Relaxed structures from a DFT study of Co on W's site beside a vacancy of Se in free-standing monolayer 2H-WSe2

They can include metastable forms and reference structures, such as a clean host or a free molecule. Learned potentials proposed many of the starting structures, and made any amorphous part.

A slab (CoSe71W35, charge +2, net moment 1 μB), relaxed in r2SCAN+rVV10:
107
Lattice="19.7951 0 0 -9.8975 17.143 0 0 0 19" pbc="T T F"
Se 3.272 1.924 7.818
Se 16.522 1.924 7.818
Se -1.665 4.796 7.79
Se 1.663 4.795 7.791
Se -6.581 13.306 7.826
Se -3.294 13.33 7.85
Se 6.581 13.306 7.827
Se 9.897 13.3 7.824
Se -8.248 16.153 7.798
Se -4.938 16.184 7.824
Se 4.938 16.184 7.824
Se 8.249 16.154 7.799
Se 6.589 1.92 7.856
Se 9.897 1.915 7.866
Se 13.205 1.92 7.856
Se 4.947 4.765 7.868
Se 8.247 4.764 7.876
Se 11.547 4.764 7.876
Se 14.847 4.765 7.868
Se -3.309 7.623 7.863
Se 0 7.628 7.863
Se 3.308 7.622 7.864
Se 6.601 7.615 7.87
Se 9.897 7.611 7.875
Se 13.193 7.615 7.87
Se -4.949 10.468 7.863
Se -1.651 10.48 7.856
Se 1.651 10.48 7.857
Se 4.949 10.468 7.863
Se 8.245 10.459 7.86
Se 11.548 10.459 7.86
Se 0 13.337 7.856
Se 3.293 13.33 7.85
Se -1.649 16.2 7.856
Se 1.649 16.2 7.856
Se -0.001 1.754 8.075
Co 9.899 16.821 9.315
W 3.295 0.001 9.466
W 6.581 0.012 9.511
W 9.897 0.01 9.526
W 13.214 0.012 9.512
W 16.5 0.001 9.466
W 4.92 2.851 9.521
W 8.24 2.855 9.536
W 11.555 2.855 9.536
W 14.874 2.851 9.521
W -1.637 2.972 9.456
W 1.636 2.971 9.456
W -3.279 5.707 9.528
W -0.001 5.677 9.501
W 3.277 5.707 9.528
W 6.592 5.716 9.541
W 9.897 5.711 9.545
W 13.202 5.716 9.541
W -1.657 8.577 9.524
W 1.656 8.577 9.524
W 4.954 8.568 9.535
W 8.247 8.567 9.539
W 11.547 8.567 9.539
W 14.841 8.568 9.535
W -3.3 11.431 9.524
W 0 11.431 9.524
W 3.3 11.431 9.525
W 6.603 11.428 9.523
W 9.897 11.421 9.517
W 13.191 11.428 9.522
W -8.234 14.273 9.473
W -4.957 14.285 9.503
W -1.653 14.292 9.519
W 1.652 14.292 9.52
W 4.957 14.286 9.504
W 8.234 14.274 9.474
Se -8.346 16.275 11.028
Se 8.348 16.277 11.027
Se 3.181 1.908 11.141
Se 16.614 1.909 11.141
Se 6.57 1.902 11.191
Se 9.897 1.904 11.201
Se 13.225 1.903 11.191
Se -1.613 4.753 11.205
Se 1.612 4.753 11.205
Se 4.931 4.753 11.191
Se 8.242 4.756 11.207
Se 11.552 4.757 11.207
Se 14.863 4.753 11.191
Se -3.295 7.617 11.195
Se -0.001 7.606 11.171
Se 3.294 7.617 11.195
Se 6.596 7.619 11.21
Se 9.897 7.617 11.209
Se 13.198 7.619 11.21
Se -4.952 10.483 11.193
Se -1.65 10.481 11.193
Se 1.649 10.481 11.193
Se 4.951 10.483 11.194
Se 8.25 10.482 11.196
Se 11.544 10.482 11.196
Se -6.609 13.35 11.176
Se -3.308 13.344 11.182
Se 0 13.341 11.187
Se 3.307 13.344 11.183
Se 6.609 13.35 11.176
Se 9.897 13.354 11.153
Se -4.978 16.197 11.161
Se -1.662 16.199 11.183
Se 1.662 16.199 11.183
Se 4.978 16.197 11.161

A slab (CoSe71W35, charge +2, net moment 1 μB), relaxed in r2SCAN+rVV10:
107
Lattice="19.7951 0 0 -9.8975 17.143 0 0 0 19" pbc="T T F"
Se 6.567 1.919 7.839
Se 9.897 1.91 7.829
Se 13.228 1.919 7.838
Se -1.647 4.832 7.76
Se 1.648 4.833 7.761
Se 4.941 4.775 7.835
Se 8.245 4.756 7.835
Se 11.55 4.756 7.834
Se 14.855 4.774 7.834
Se -3.307 7.645 7.831
Se 0 7.645 7.846
Se 3.307 7.646 7.831
Se 6.599 7.612 7.828
Se 9.897 7.602 7.831
Se 13.196 7.611 7.828
Se 8.244 10.447 7.832
Se 11.551 10.447 7.832
Se -4.943 10.468 7.83
Se -1.648 10.495 7.829
Se 1.646 10.495 7.829
Se 4.942 10.468 7.829
Se -6.571 13.284 7.812
Se -3.297 13.337 7.838
Se -0.001 13.349 7.831
Se 3.296 13.337 7.837
Se 6.57 13.284 7.811
Se 9.897 13.281 7.843
Se -4.944 16.176 7.815
Se -1.658 16.207 7.839
Se 1.656 16.206 7.838
Se 4.943 16.175 7.813
Se 3.206 1.91 7.858
Se 16.59 1.909 7.856
Se -8.238 16.127 7.876
Se 8.237 16.126 7.875
W 6.569 0.007 9.501
W 9.897 0.017 9.5
W 13.225 0.007 9.5
Se 0.001 1.42 9.504
W 4.91 2.878 9.501
W 8.241 2.852 9.5
W 11.554 2.852 9.499
W 14.885 2.877 9.499
W -1.657 3.113 9.5
W 1.658 3.113 9.501
W -3.289 5.74 9.5
W 0.001 5.701 9.5
W 3.29 5.742 9.5
W 6.593 5.715 9.5
W 9.898 5.705 9.5
W 13.203 5.714 9.5
W -1.66 8.597 9.5
W 1.659 8.598 9.5
W 4.957 8.572 9.5
W 8.246 8.55 9.5
W 11.549 8.55 9.5
W 14.839 8.572 9.5
W -3.298 11.428 9.5
W 0 11.444 9.5
W 3.297 11.428 9.5
W 6.59 11.403 9.5
W 9.898 11.383 9.501
W 13.204 11.403 9.501
W -8.185 14.196 9.502
W 8.184 14.195 9.501
W -4.962 14.278 9.501
W -1.648 14.296 9.5
W 1.647 14.296 9.5
W 4.96 14.278 9.5
Co 9.896 16.36 9.503
W -6.548 17.117 9.502
W 6.548 17.114 9.501
Se 3.207 1.911 11.145
Se 16.589 1.91 11.143
Se -8.237 16.126 11.128
Se 8.235 16.125 11.128
Se 6.568 1.92 11.162
Se 9.898 1.911 11.171
Se 13.228 1.919 11.161
Se -1.648 4.832 11.24
Se 1.648 4.833 11.24
Se 4.941 4.775 11.166
Se 8.245 4.756 11.166
Se 11.55 4.755 11.165
Se 14.855 4.774 11.165
Se -3.307 7.645 11.169
Se 0 7.645 11.154
Se 3.307 7.646 11.17
Se 6.599 7.612 11.173
Se 9.898 7.601 11.169
Se 13.196 7.611 11.172
Se 8.243 10.447 11.169
Se 11.551 10.446 11.17
Se -4.942 10.467 11.171
Se -1.647 10.494 11.171
Se 1.646 10.495 11.172
Se 4.941 10.468 11.171
Se -6.571 13.283 11.191
Se -3.296 13.337 11.163
Se 0 13.349 11.17
Se 3.295 13.337 11.163
Se 6.569 13.283 11.19
Se 9.897 13.28 11.16
Se -4.943 16.176 11.189
Se -1.657 16.207 11.162
Se 1.657 16.207 11.161
Se 4.942 16.175 11.187

A slab (CoSe71W35, charge +2, net moment 3 μB), relaxed in r2SCAN+rVV10:
107
Lattice="19.7951 0 0 -9.8975 17.143 0 0 0 19" pbc="T T F"
Se 3.3 1.918 7.812
Se 16.494 1.918 7.812
Se -1.668 4.785 7.808
Se 1.667 4.785 7.808
Se -6.574 13.295 7.824
Se 6.573 13.295 7.824
Se 9.897 13.306 7.834
Se -8.214 16.139 7.788
Se 8.214 16.139 7.788
Se -4.926 16.173 7.82
Se 4.925 16.174 7.82
Se 6.598 1.919 7.858
Se 9.897 1.91 7.863
Se 13.196 1.919 7.858
Se 4.95 4.768 7.867
Se 8.247 4.764 7.876
Se 11.548 4.764 7.876
Se 14.844 4.769 7.867
Se -3.304 7.619 7.869
Se 0 7.616 7.868
Se 3.304 7.619 7.869
Se 6.601 7.614 7.874
Se 9.897 7.608 7.874
Se 13.193 7.614 7.874
Se -4.944 10.46 7.863
Se -1.649 10.472 7.863
Se 1.649 10.472 7.863
Se 4.944 10.46 7.863
Se 8.243 10.458 7.862
Se 11.552 10.458 7.862
Se -3.288 13.323 7.855
Se 0 13.328 7.855
Se 3.288 13.323 7.855
Se -1.646 16.194 7.857
Se 1.646 16.194 7.857
Se 0 1.698 8.203
Co 9.898 16.642 9.335
W 3.331 0.015 9.464
W 6.586 0.004 9.512
W 9.897 0.005 9.527
W 13.209 0.004 9.512
W 16.463 0.015 9.465
W 4.93 2.857 9.52
W 8.249 2.854 9.535
W 11.546 2.854 9.535
W 14.865 2.857 9.52
W -1.682 2.951 9.468
W 1.681 2.951 9.468
W -3.288 5.711 9.535
W 0 5.68 9.516
W 3.288 5.711 9.535
W 6.593 5.713 9.542
W 9.897 5.71 9.545
W 13.202 5.713 9.542
W -1.651 8.569 9.532
W 1.651 8.569 9.532
W 4.95 8.565 9.539
W 8.251 8.566 9.54
W 11.543 8.566 9.54
W 14.844 8.565 9.539
W -6.594 11.422 9.525
W -3.301 11.423 9.529
W 0 11.427 9.529
W 3.301 11.423 9.529
W 6.594 11.422 9.525
W 9.897 11.417 9.518
W -8.207 14.276 9.474
W -4.956 14.277 9.506
W -1.645 14.286 9.522
W 1.644 14.286 9.522
W 4.956 14.277 9.506
W 8.207 14.276 9.474
Se -8.318 16.263 11.037
Se 8.318 16.264 11.037
Se 9.897 13.358 11.143
Se 3.22 1.9 11.158
Se 6.58 1.902 11.188
Se 9.897 1.899 11.204
Se 13.215 1.902 11.188
Se 16.575 1.9 11.158
Se -1.627 4.746 11.209
Se 1.627 4.746 11.209
Se 4.938 4.753 11.198
Se 8.243 4.755 11.208
Se 11.551 4.755 11.208
Se 14.856 4.753 11.198
Se -3.295 7.615 11.203
Se 0 7.6 11.185
Se 3.295 7.615 11.203
Se 6.599 7.618 11.21
Se 9.897 7.614 11.212
Se 13.195 7.618 11.21
Se -4.948 10.476 11.201
Se -1.65 10.475 11.198
Se 1.65 10.475 11.198
Se 4.948 10.476 11.201
Se 8.249 10.481 11.196
Se 11.546 10.481 11.196
Se -6.603 13.341 11.182
Se -3.303 13.338 11.184
Se 0 13.335 11.194
Se 3.303 13.338 11.184
Se 6.603 13.341 11.182
Se -4.966 16.188 11.166
Se -1.66 16.195 11.186
Se 1.659 16.195 11.186
Se 4.966 16.188 11.166

A slab (CoSe71W35, net moment 1 μB), relaxed in r2SCAN+rVV10:
107
Lattice="19.7951 0 0 -9.8975 17.143 0 0 0 19" pbc="T T F"
Se 3.29 1.929 7.815
Se 16.504 1.93 7.815
Se -1.657 4.774 7.807
Se 1.656 4.774 7.807
Se -6.573 13.302 7.828
Se 6.573 13.302 7.829
Se 9.897 13.314 7.833
Se -8.212 16.146 7.785
Se 8.213 16.148 7.787
Se -4.921 16.179 7.817
Se 4.921 16.179 7.817
Se 6.594 1.921 7.861
Se 9.897 1.917 7.877
Se 13.2 1.921 7.861
Se 4.949 4.771 7.872
Se 8.247 4.767 7.886
Se 11.547 4.767 7.886
Se 14.844 4.772 7.872
Se -3.302 7.618 7.87
Se 0 7.631 7.856
Se 3.301 7.618 7.87
Se 6.598 7.618 7.882
Se 9.897 7.615 7.888
Se 13.196 7.618 7.881
Se -4.944 10.465 7.872
Se -1.649 10.478 7.863
Se 1.649 10.478 7.863
Se 4.944 10.465 7.872
Se 8.245 10.464 7.87
Se 11.549 10.464 7.87
Se -3.289 13.327 7.857
Se 0 13.335 7.862
Se 3.289 13.328 7.857
Se -1.644 16.198 7.86
Se 1.643 16.199 7.86
Se -0.001 1.654 8.082
Co 9.9 16.689 9.306
W -1.6 2.915 9.438
W 1.598 2.915 9.438
W 3.332 0.024 9.452
W 6.589 0.004 9.513
W 9.897 0.006 9.532
W 13.206 0.004 9.513
W 16.462 0.026 9.451
W 4.925 2.861 9.516
W 8.239 2.858 9.542
W 11.555 2.858 9.542
W 14.868 2.861 9.516
W -3.277 5.705 9.53
W 0 5.697 9.499
W 3.276 5.705 9.53
W 6.591 5.718 9.547
W 13.203 5.718 9.547
W -4.945 8.566 9.542
W -1.651 8.573 9.527
W 1.65 8.573 9.527
W 4.945 8.566 9.543
W 8.245 8.572 9.548
W 11.55 8.572 9.548
W -6.596 11.429 9.529
W -3.296 11.429 9.53
W 0 11.43 9.529
W 3.296 11.429 9.53
W 6.596 11.429 9.529
W 9.897 11.43 9.522
W -8.212 14.284 9.47
W -4.952 14.284 9.505
W -1.649 14.292 9.524
W 1.649 14.292 9.524
W 4.952 14.285 9.505
W 8.212 14.285 9.471
W 9.897 5.713 9.554
Se -8.325 16.287 11.01
Se 8.326 16.29 11.009
Se 3.181 1.915 11.133
Se 16.612 1.915 11.134
Se 9.897 13.377 11.143
Se 6.566 1.902 11.19
Se 9.897 1.905 11.203
Se 13.228 1.902 11.19
Se -1.598 4.724 11.185
Se 1.597 4.723 11.185
Se 4.925 4.751 11.195
Se 8.239 4.758 11.213
Se 11.555 4.758 11.213
Se 14.869 4.752 11.195
Se -3.286 7.606 11.199
Se 0 7.601 11.176
Se 3.285 7.606 11.199
Se 6.592 7.621 11.214
Se 9.897 7.622 11.215
Se 13.203 7.621 11.214
Se -4.946 10.481 11.198
Se -1.648 10.476 11.195
Se 1.647 10.476 11.195
Se 4.946 10.481 11.198
Se 8.25 10.491 11.199
Se 11.544 10.491 11.199
Se -3.306 13.343 11.184
Se 0 13.34 11.191
Se 3.306 13.344 11.184
Se -6.605 13.354 11.178
Se 6.605 13.355 11.178
Se -4.974 16.199 11.16
Se -1.661 16.198 11.187
Se 1.66 16.198 11.187
Se 4.974 16.2 11.161

A slab (CoSe71W35, net moment 3 μB), relaxed in r2SCAN+rVV10:
107
Lattice="19.7951 0 0 -9.8975 17.143 0 0 0 19" pbc="T T F"
Se 3.337 1.882 7.791
Se 6.616 1.908 7.833
Se 9.897 1.905 7.831
Se 13.179 1.908 7.833
Se 16.457 1.882 7.792
Se -1.66 4.779 7.785
Se 1.66 4.779 7.785
Se 4.956 4.776 7.845
Se 8.253 4.767 7.834
Se 11.542 4.767 7.834
Se 14.839 4.776 7.846
Se -3.307 7.635 7.826
Se 3.306 7.635 7.825
Se 6.602 7.627 7.833
Se 9.897 7.625 7.836
Se 13.192 7.627 7.833
Se -4.945 10.476 7.834
Se -1.645 10.473 7.831
Se 1.645 10.473 7.831
Se 4.944 10.476 7.834
Se 8.247 10.48 7.835
Se 11.548 10.48 7.835
Se -6.579 13.317 7.819
Se -3.289 13.326 7.836
Se 0 13.33 7.833
Se 3.289 13.326 7.837
Se 6.579 13.317 7.819
Se 9.897 13.337 7.847
Se -4.919 16.169 7.822
Se -1.644 16.189 7.834
Se 1.644 16.189 7.835
Se 4.918 16.169 7.822
Se 0 7.602 7.858
Se -8.24 16.204 7.888
Se 8.239 16.204 7.889
W 3.39 0.018 9.5
W 6.606 -0.002 9.5
W 9.897 0.003 9.5
W 13.188 -0.002 9.501
W 16.404 0.018 9.501
Se -0.001 1.584 9.504
W 4.97 2.851 9.5
W 8.258 2.86 9.5
W 11.536 2.86 9.5
W 14.825 2.851 9.501
W 1.9 3.002 9.5
W 17.894 3.003 9.5
W -3.293 5.748 9.5
W 0 5.661 9.5
W 3.293 5.747 9.5
W 6.609 5.726 9.5
W 9.897 5.72 9.5
W 13.186 5.726 9.5
W -4.951 8.576 9.5
W -1.663 8.575 9.5
W 1.662 8.575 9.5
W 4.95 8.576 9.5
W 8.248 8.577 9.5
W 11.547 8.577 9.5
W -6.59 11.427 9.5
W -3.292 11.422 9.5
W 0 11.426 9.5
W 3.292 11.422 9.5
W 6.59 11.427 9.5
W 9.897 11.426 9.5
W -8.191 14.264 9.5
W -4.943 14.273 9.5
W -1.643 14.284 9.5
W 1.643 14.284 9.5
W 4.943 14.273 9.501
W 8.19 14.263 9.501
Co 9.897 16.461 9.501
Se 0 7.602 11.141
Se -8.239 16.203 11.113
Se 8.238 16.203 11.114
Se 3.338 1.882 11.208
Se 6.616 1.909 11.167
Se 9.897 1.905 11.169
Se 13.178 1.909 11.168
Se 16.457 1.882 11.209
Se -1.66 4.78 11.215
Se 1.66 4.779 11.214
Se 4.956 4.776 11.154
Se 8.252 4.767 11.166
Se 11.542 4.767 11.166
Se 14.839 4.776 11.155
Se -3.306 7.635 11.174
Se 3.306 7.635 11.174
Se 6.602 7.626 11.167
Se 9.897 7.625 11.165
Se 13.192 7.627 11.167
Se -4.945 10.476 11.166
Se -1.645 10.473 11.168
Se 1.645 10.473 11.168
Se 4.944 10.475 11.167
Se 8.247 10.48 11.165
Se 11.548 10.48 11.165
Se -6.579 13.317 11.181
Se -3.29 13.326 11.164
Se 0 13.33 11.167
Se 3.289 13.325 11.164
Se 6.579 13.317 11.182
Se 9.898 13.337 11.154
Se -4.919 16.169 11.178
Se -1.644 16.189 11.166
Se 1.643 16.189 11.166
Se 4.918 16.169 11.179

A slab (CoSe71W35, net moment 1 μB), relaxed in r2SCAN+rVV10:
107
Lattice="19.7951 0 0 -9.8975 17.143 0 0 0 19" pbc="T T F"
Se 3.28 1.886 7.835
Se 6.591 1.907 7.845
Se 9.895 1.905 7.838
Se 13.197 1.908 7.845
Se 16.5 1.896 7.825
Se -1.651 4.788 7.789
Se 1.647 4.794 7.782
Se 4.947 4.775 7.84
Se 8.248 4.763 7.835
Se 11.544 4.764 7.834
Se 14.844 4.779 7.841
Se -3.302 7.642 7.827
Se 3.302 7.643 7.827
Se 6.6 7.625 7.836
Se 9.896 7.621 7.842
Se 13.193 7.626 7.837
Se -4.942 10.475 7.845
Se -1.645 10.483 7.84
Se 1.646 10.483 7.84
Se 4.945 10.479 7.845
Se -6.581 13.311 7.847
Se 0.001 13.336 7.845
Se 6.587 13.318 7.845
Se -4.938 16.171 7.847
Se -1.65 16.192 7.846
Se 1.65 16.193 7.844
Se 4.945 16.177 7.847
Se -0.002 7.614 7.855
Se 8.248 10.477 7.854
Se 11.548 10.476 7.854
Se -3.296 13.332 7.855
Se 3.299 13.335 7.855
Se 9.899 13.328 7.89
Se -8.26 16.19 7.963
Se 8.281 16.209 7.972
W 3.38 0.01 9.54
W 9.898 0.004 9.507
W 16.416 0.036 9.537
W 4.935 2.865 9.503
W 8.247 2.86 9.502
W 11.542 2.862 9.502
W 14.854 2.867 9.502
W 1.755 2.998 9.49
W 18.025 2.981 9.49
W -0.001 5.675 9.498
W 3.288 5.748 9.49
W 6.601 5.722 9.499
W 9.896 5.713 9.502
W 13.189 5.723 9.5
W -3.29 5.751 9.491
W -4.946 8.57 9.506
W -1.66 8.58 9.504
W 1.658 8.58 9.504
W 4.946 8.572 9.504
W 8.245 8.568 9.509
W 11.548 8.568 9.509
W -6.584 11.413 9.52
W -3.291 11.422 9.513
W 0.001 11.43 9.51
W 3.292 11.424 9.512
W 6.586 11.419 9.519
W 9.898 11.41 9.528
W 8.184 14.238 9.549
W -4.947 14.271 9.527
W -1.643 14.288 9.513
W 1.644 14.29 9.512
W 4.953 14.276 9.524
W -3.3 17.139 9.513
W 3.299 17.139 9.512
W -8.178 14.229 9.551
Co 9.915 16.355 9.622
Se -0.001 1.434 9.821
Se -0.001 7.607 11.15
Se 3.287 1.914 11.189
Se 6.593 1.918 11.166
Se 9.896 1.911 11.169
Se 13.196 1.918 11.165
Se 16.494 1.923 11.195
Se -1.663 4.771 11.197
Se 1.659 4.776 11.202
Se 4.943 4.78 11.154
Se 8.246 4.764 11.166
Se 11.545 4.765 11.167
Se 14.848 4.783 11.154
Se -3.3 7.63 11.176
Se 3.3 7.631 11.173
Se 6.596 7.617 11.171
Se 9.896 7.613 11.171
Se 13.197 7.617 11.171
Se -4.935 10.461 11.18
Se -1.642 10.474 11.178
Se 1.644 10.475 11.177
Se 4.937 10.465 11.178
Se 8.24 10.461 11.183
Se 11.554 10.46 11.184
Se -6.557 13.286 11.218
Se -3.283 13.325 11.18
Se 0.002 13.334 11.178
Se 3.288 13.329 11.177
Se 6.563 13.294 11.216
Se 9.897 13.302 11.198
Se -8.187 16.141 11.198
Se -4.912 16.173 11.206
Se -1.643 16.196 11.176
Se 1.645 16.197 11.176
Se 4.92 16.18 11.202
Se 8.205 16.159 11.186

A slab (CoSe71W35, net moment 1 μB), relaxed in r2SCAN+rVV10:
107
Lattice="19.7951 0 0 -9.8975 17.143 0 0 0 19" pbc="T T F"
Se 3.294 1.922 7.808
Se 6.596 1.922 7.836
Se 9.898 1.915 7.833
Se 13.199 1.922 7.836
Se 16.501 1.922 7.809
Se -1.661 4.778 7.801
Se 1.661 4.778 7.801
Se 4.946 4.786 7.847
Se 8.248 4.768 7.836
Se 11.547 4.768 7.836
Se 14.85 4.786 7.847
Se -3.3 7.634 7.827
Se 3.3 7.635 7.827
Se 6.597 7.621 7.831
Se 9.898 7.617 7.832
Se 13.198 7.621 7.831
Se -4.936 10.467 7.823
Se -1.643 10.479 7.824
Se 1.643 10.479 7.824
Se 4.936 10.467 7.823
Se 8.241 10.464 7.819
Se 11.554 10.464 7.819
Se -6.56 13.294 7.785
Se -3.285 13.33 7.823
Se 0 13.338 7.824
Se 3.286 13.331 7.824
Se 6.561 13.294 7.785
Se 9.898 13.305 7.803
Se -8.195 16.152 7.808
Se -4.916 16.18 7.797
Se -1.644 16.2 7.826
Se 1.644 16.2 7.826
Se 4.916 16.18 7.797
Se 8.195 16.152 7.808
Se 0 7.612 7.851
Se 0 1.44 9.163
Co 9.898 16.36 9.378
W 3.38 0.027 9.462
W 6.598 0 9.489
W 9.898 0.008 9.495
W 13.197 0 9.489
W 16.415 0.027 9.462
W 4.938 2.87 9.498
W 8.25 2.865 9.5
W 11.545 2.865 9.5
W 14.858 2.87 9.499
W 1.761 2.993 9.509
W 18.034 2.993 9.509
W 0 5.679 9.502
W 6.604 5.726 9.502
W 9.898 5.717 9.5
W 13.192 5.726 9.503
W -3.289 5.753 9.51
W 3.289 5.753 9.51
W -4.946 8.575 9.497
W -1.659 8.584 9.498
W 1.659 8.584 9.498
W 4.946 8.575 9.497
W 8.246 8.572 9.493
W 11.549 8.572 9.493
W -6.585 11.42 9.482
W -3.292 11.426 9.49
W 0 11.434 9.492
W 3.292 11.426 9.49
W 6.585 11.42 9.483
W 9.898 11.414 9.474
W -8.181 14.237 9.451
W 8.181 14.237 9.451
W -4.95 14.277 9.476
W -1.643 14.293 9.489
W 1.643 14.293 9.49
W 4.95 14.277 9.476
Se -8.27 16.205 11.032
Se 8.271 16.205 11.032
Se 0 7.618 11.146
Se 8.248 10.481 11.148
Se 11.548 10.481 11.148
Se -3.297 13.337 11.147
Se 3.297 13.337 11.147
Se 9.898 13.332 11.112
Se 3.286 1.895 11.17
Se 6.594 1.912 11.156
Se 9.898 1.909 11.164
Se 13.201 1.912 11.156
Se 16.509 1.895 11.17
Se -1.648 4.794 11.215
Se 1.648 4.794 11.215
Se 4.949 4.78 11.161
Se 8.249 4.767 11.167
Se 11.546 4.767 11.167
Se 14.846 4.78 11.161
Se -3.302 7.646 11.175
Se 3.302 7.646 11.174
Se 6.601 7.629 11.165
Se 9.898 7.625 11.161
Se 13.195 7.629 11.165
Se -4.943 10.48 11.157
Se -1.646 10.486 11.162
Se 1.646 10.486 11.162
Se 4.944 10.48 11.157
Se -6.584 13.319 11.155
Se 0 13.34 11.157
Se 6.585 13.319 11.156
Se -4.942 16.178 11.155
Se -1.65 16.196 11.157
Se 1.65 16.196 11.157
Se 4.942 16.178 11.155

A slab (CoSe71W35, net moment 3 μB), relaxed in r2SCAN+rVV10:
107
Lattice="19.7951 0 0 -9.8975 17.143 0 0 0 19" pbc="T T F"
Se 3.287 1.931 7.825
Se 16.505 1.931 7.824
Se -1.65 4.78 7.808
Se 1.651 4.775 7.814
Se -6.569 13.299 7.817
Se 6.569 13.3 7.817
Se 9.897 13.304 7.817
Se -8.21 16.142 7.78
Se 8.212 16.144 7.783
Se -4.925 16.181 7.821
Se 4.925 16.181 7.82
Se 6.593 1.918 7.865
Se 9.896 1.913 7.874
Se 13.2 1.918 7.865
Se 4.943 4.771 7.876
Se 8.245 4.764 7.881
Se 11.548 4.763 7.88
Se 14.85 4.771 7.874
Se -3.3 7.62 7.867
Se 0.001 7.622 7.874
Se 3.3 7.618 7.87
Se 6.596 7.614 7.874
Se 9.897 7.612 7.877
Se 13.198 7.614 7.873
Se -4.942 10.465 7.863
Se -1.647 10.476 7.862
Se 1.647 10.476 7.863
Se 4.941 10.464 7.864
Se 8.241 10.46 7.858
Se 11.553 10.46 7.858
Se -3.288 13.327 7.855
Se 0 13.334 7.861
Se 3.288 13.327 7.856
Se -1.645 16.197 7.861
Se 1.645 16.197 7.861
Se -0.004 1.667 8.188
Co 9.901 16.67 9.283
W 3.333 0.016 9.465
W 6.588 0.001 9.516
W 9.897 0.005 9.531
W 13.206 0.001 9.516
W 16.459 0.017 9.466
W 4.928 2.858 9.525
W 8.241 2.856 9.54
W 11.551 2.856 9.539
W 14.865 2.859 9.524
W -1.671 2.959 9.488
W 1.663 2.952 9.488
W -3.276 5.715 9.532
W -0.001 5.688 9.518
W 3.275 5.714 9.536
W 6.593 5.716 9.544
W 9.897 5.712 9.545
W 13.201 5.716 9.542
W -4.947 8.569 9.536
W -1.654 8.575 9.531
W 1.654 8.575 9.532
W 4.946 8.568 9.537
W 8.245 8.569 9.536
W 11.549 8.569 9.536
W -6.594 11.428 9.518
W -3.296 11.427 9.526
W 0 11.43 9.529
W 3.296 11.427 9.527
W 6.593 11.428 9.519
W 9.898 11.423 9.507
W -8.215 14.265 9.458
W -4.954 14.282 9.501
W -1.649 14.29 9.523
W 1.648 14.29 9.524
W 4.954 14.282 9.502
W 8.215 14.265 9.459
Se -8.338 16.272 11.009
Se 8.34 16.275 11.007
Se 9.898 13.36 11.132
Se 3.218 1.895 11.157
Se 6.575 1.9 11.192
Se 9.897 1.903 11.202
Se 13.218 1.901 11.191
Se 16.574 1.894 11.157
Se -1.621 4.756 11.22
Se 1.618 4.753 11.219
Se 4.933 4.757 11.196
Se 8.243 4.759 11.208
Se 11.552 4.759 11.207
Se 14.862 4.759 11.194
Se -3.295 7.618 11.199
Se -0.001 7.61 11.182
Se 3.293 7.618 11.201
Se 6.596 7.622 11.206
Se 9.897 7.622 11.204
Se 13.199 7.622 11.205
Se -4.95 10.482 11.192
Se -1.65 10.48 11.196
Se 1.649 10.481 11.197
Se 4.949 10.482 11.193
Se 8.25 10.488 11.186
Se 11.545 10.488 11.185
Se -6.608 13.349 11.172
Se -3.308 13.341 11.18
Se 0 13.339 11.191
Se 3.307 13.341 11.18
Se 6.609 13.35 11.173
Se -4.972 16.188 11.165
Se -1.66 16.195 11.188
Se 1.659 16.195 11.188
Se 4.971 16.188 11.167

A slab (CoSe71W35, charge +1), relaxed in r2SCAN+rVV10:
107
Lattice="19.7951 0 0 -9.8975 17.143 0 0 0 19" pbc="T T F"
Se 3.268 1.928 7.823
Se 16.527 1.928 7.823
Se -1.658 4.792 7.783
Se 1.657 4.791 7.784
Se 0 7.642 7.848
Se -6.581 13.305 7.83
Se 6.579 13.305 7.83
Se 9.897 13.3 7.824
Se -8.241 16.152 7.79
Se -4.931 16.182 7.819
Se 4.93 16.182 7.818
Se 8.24 16.151 7.79
Se 6.59 1.919 7.857
Se 9.897 1.917 7.877
Se 13.204 1.919 7.858
Se 4.949 4.765 7.869
Se 8.246 4.764 7.886
Se 11.548 4.764 7.886
Se 14.845 4.765 7.869
Se -3.307 7.62 7.866
Se 3.306 7.62 7.866
Se 6.6 7.614 7.878
Se 9.897 7.61 7.887
Se 13.194 7.614 7.878
Se -4.949 10.467 7.869
Se -1.652 10.484 7.858
Se 1.651 10.484 7.858
Se 4.948 10.466 7.869
Se 8.245 10.458 7.868
Se 11.549 10.458 7.868
Se -3.293 13.331 7.855
Se 0 13.34 7.86
Se 3.293 13.331 7.855
Se -1.647 16.201 7.861
Se 1.647 16.201 7.861
Se 0 1.711 7.991
Co 9.897 16.811 9.294
W -1.561 2.954 9.423
W 1.56 2.953 9.424
W 3.302 0.002 9.453
W 6.581 0.01 9.513
W 9.897 0.008 9.532
W 13.214 0.01 9.513
W 16.493 0.002 9.453
W 4.921 2.855 9.514
W 8.235 2.854 9.543
W 11.559 2.854 9.543
W 14.874 2.855 9.514
W -3.272 5.7 9.524
W 0 5.697 9.483
W 3.271 5.7 9.524
W 6.588 5.715 9.546
W 13.206 5.715 9.546
W -1.654 8.578 9.52
W 1.653 8.578 9.52
W 4.949 8.565 9.54
W 8.245 8.567 9.548
W 11.549 8.567 9.548
W 14.845 8.566 9.54
W -3.3 11.432 9.527
W 0 11.433 9.525
W 3.299 11.432 9.527
W 6.601 11.429 9.527
W 9.897 11.424 9.522
W 13.193 11.429 9.527
W -8.235 14.279 9.47
W -4.958 14.288 9.505
W -1.653 14.293 9.523
W 1.652 14.293 9.523
W 4.957 14.288 9.505
W 8.234 14.278 9.47
W 9.897 5.709 9.554
Se -8.35 16.292 11.01
Se 8.349 16.292 11.01
Se 3.146 1.921 11.114
Se 16.649 1.921 11.114
Se 6.559 1.901 11.193
Se 9.897 1.904 11.205
Se 13.235 1.901 11.193
Se -1.587 4.735 11.185
Se 1.586 4.735 11.185
Se 4.92 4.747 11.192
Se 14.874 4.747 11.192
Se 8.237 4.755 11.213
Se 11.557 4.755 11.213
Se -3.286 7.606 11.192
Se 0 7.605 11.165
Se 3.285 7.606 11.192
Se 6.591 7.617 11.215
Se 9.897 7.617 11.217
Se 13.204 7.617 11.215
Se -4.949 10.482 11.197
Se -1.649 10.479 11.192
Se 1.648 10.479 11.192
Se 4.948 10.481 11.196
Se 8.249 10.485 11.2
Se 11.545 10.485 11.2
Se -3.31 13.345 11.184
Se 0 13.342 11.189
Se 3.309 13.345 11.184
Se -6.612 13.356 11.175
Se 6.611 13.356 11.175
Se 9.897 13.363 11.152
Se -4.983 16.202 11.16
Se -1.665 16.2 11.186
Se 1.664 16.2 11.186
Se 4.983 16.202 11.16
